Relaxed crystal structures

V6ReGa (Pm-3), relaxed in r2SCAN:
{"group": "Pm-3", "cell": {"a": 4.765}, "sites": [["V", "6f", 0.2455, 0, 0.5], ["Re", "1a", 0, 0, 0], ["Ga", "1b", 0.5, 0.5, 0.5]]}

Ru2VGa (Fm-3m), relaxed in r2SCAN:
{"group": "Fm-3m", "cell": {"a": 5.973}, "sites": [["V", "4a", 0, 0, 0], ["Ga", "4b", 0.5, 0.5, 0.5], ["Ru", "8c", 0.25, 0.25, 0.25]]}

ReGaSi (P4/nmm), relaxed in r2SCAN:
{"group": "P4/nmm", "origin": 2, "cell": {"a": 3.189, "c": 8.025}, "sites": [["Re", "2c", 0.25, 0.25, 0.2299], ["Ga", "2c", 0.25, 0.25, 0.5858], ["Si", "2c", 0.25, 0.25, 0.9151]]}

Ti2ReGa (Fm-3m), relaxed in r2SCAN:
{"group": "Fm-3m", "cell": {"a": 6.242}, "sites": [["Re", "4a", 0, 0, 0], ["Ga", "4b", 0.5, 0.5, 0.5], ["Ti", "8c", 0.25, 0.25, 0.25]]}

V6IrGa (Pm-3), relaxed in r2SCAN:
{"group": "Pm-3", "cell": {"a": 4.751}, "sites": [["V", "6f", 0.2469, 0, 0.5], ["Ir", "1a", 0, 0, 0], ["Ga", "1b", 0.5, 0.5, 0.5]]}

Fe2VGa (Fm-3m), relaxed in r2SCAN:
{"group": "Fm-3m", "cell": {"a": 5.794}, "sites": [["V", "4a", 0, 0, 0], ["Ga", "4b", 0.5, 0.5, 0.5], ["Fe", "8c", 0.25, 0.25, 0.25]]}

VReRhGa (F-43m), relaxed in r2SCAN:
{"group": "F-43m", "cell": {"a": 6.032}, "sites": [["V", "4a", 0, 0, 0], ["Ga", "4b", 0.5, 0.5, 0.5], ["Re", "4c", 0.25, 0.25, 0.25], ["Rh", "4d", 0.75, 0.75, 0.75]]}

V6RhGa (Pm-3), relaxed in r2SCAN:
{"group": "Pm-3", "cell": {"a": 4.746}, "sites": [["V", "6f", 0.2472, 0, 0.5], ["Rh", "1a", 0, 0, 0], ["Ga", "1b", 0.5, 0.5, 0.5]]}

V6GaSi (Pm-3), relaxed in r2SCAN:
{"group": "Pm-3", "cell": {"a": 4.716}, "sites": [["V", "6f", 0.2433, 0, 0.5], ["Si", "1a", 0, 0, 0], ["Ga", "1b", 0.5, 0.5, 0.5]]}
